Relaxed structures from a DFT study of the reaction O-MoCl4* + HCOOH → O-MoCl3(O2CH)* + HCl (co-reactant's ligand exchange; following O-H* + MoCl5 → O-MoCl4* + HCl; the grafted Mo is bonded to one O of the surface) on α-cristobalite SiO2(101) with 4.9 single silanols per nm²

They can include metastable forms and reference structures, such as a clean host or a free molecule. Learned potentials proposed many of the starting structures, and made any amorphous part.

A slab (CCl3H16MoO66Si32, net moment 1 μB), relaxed in r2SCAN+rVV10 with the first 40 atoms held:
119
Lattice="12.8567 0 0 -2.0524 12.6918 0 0 0 27.5" pbc="T T F"
H 7.08 2.814 6
H 3.353 5.987 6
H -0.375 9.16 6
H 8.755 12.333 6
H 1.73 0.184 6.474
H 10.859 3.357 6.474
H 7.132 6.53 6.474
H 3.405 9.703 6.474
O 5.86 1.102 7.332
O 2.133 4.275 7.332
O 11.262 7.448 7.332
O 7.535 10.621 7.332
Si 6.589 2.542 7.355
Si 2.862 5.715 7.355
Si -0.866 8.888 7.355
Si 8.264 12.061 7.355
Si 2.254 0.294 7.843
O 9.266 0.518 7.774
Si 11.383 3.467 7.843
O 5.539 3.691 7.774
Si 7.656 6.64 7.843
O 1.812 6.864 7.774
Si 3.929 9.813 7.843
O 10.942 10.037 7.774
O 0 2.816 7.898
O 9.129 5.989 7.898
O 5.402 9.162 7.898
O 1.675 12.335 7.898
Si 5.232 0.017 8.345
O 2.383 1.84 8.29
Si 1.505 3.19 8.345
O 11.512 5.013 8.29
Si 10.634 6.363 8.345
O 7.785 8.186 8.29
Si 6.907 9.536 8.345
O 4.058 11.358 8.29
O 7.806 2.577 8.414
O 4.078 5.75 8.414
O 0.351 8.923 8.414
O 9.48 12.096 8.414
Si 1.647 8.063 8.847
Si 10.775 11.24 8.843
Si 9.108 1.719 8.853
O 10.408 2.676 8.862
Si 5.378 4.892 8.856
O 6.68 5.847 8.864
O 2.949 9.022 8.868
O -0.769 12.184 8.867
O 5.26 0.64 9.839
O 1.545 3.837 9.819
O 10.653 7.007 9.824
O 6.939 10.153 9.833
O 8.947 1.132 10.347
O 1.424 7.479 10.337
O 10.532 10.671 10.332
O 5.186 4.328 10.358
O 0.18 2.103 11.226
Si 4.669 0.401 11.317
Si 0.911 3.547 11.269
O 9.267 5.328 11.275
Si 10.033 6.752 11.292
O 5.511 8.505 11.302
Si 6.324 9.907 11.301
O 1.848 11.655 11.304
O -0.14 4.713 11.635
O 5.32 11.126 11.64
O 3.629 1.57 11.697
O 9.017 7.945 11.667
Si 11.088 10.835 11.835
Si 9.473 1.344 11.868
Si 5.718 4.51 11.88
Si 1.966 7.605 11.853
O -0.292 10.161 11.901
O 7.187 3.873 12.049
O 3.446 7 11.985
O 10.948 0.718 12.081
O 9.59 2.908 12.236
Si 1.224 10.521 12.24
O 5.833 6.067 12.297
O 2.088 9.178 12.272
O -1.576 12.382 12.26
O 5.838 0.403 12.427
Si 12.494 1.073 12.36
O 2.086 3.584 12.377
Si 8.72 4.263 12.373
O 11.232 6.764 12.377
Si 4.961 7.42 12.377
O 7.5 9.919 12.403
O 8.436 0.574 12.835
Si 3.402 2.747 12.796
O 4.692 3.715 12.85
Si -0.347 5.859 12.765
O 0.958 6.818 12.833
Si 8.823 9.081 12.814
O 10.105 10.068 12.845
Si 5.13 12.25 12.787
O -0.16 1.756 13.825
O 1.243 11.174 13.787
O 8.815 4.882 13.865
O 5.112 7.993 13.887
H 4.656 8.81 14.125
H 0.727 1.697 14.207
O 3.014 2.131 14.246
H 9.689 5.081 14.22
O -0.692 5.173 14.196
O 4.948 11.464 14.188
H -0.394 4.268 14.338
O 8.693 8.457 14.295
H 7.896 7.96 14.498
H 3.654 1.633 14.771
H 4.421 11.873 14.886
O 2.835 9.554 15.311
Cl -0.312 9.131 15.405
Mo 1.099 10.924 15.549
Cl 2.638 12.644 16.126
Cl -0.561 12.21 16.371
C 2.794 9.341 16.546
H 3.489 8.662 17.048
O 1.899 9.953 17.213
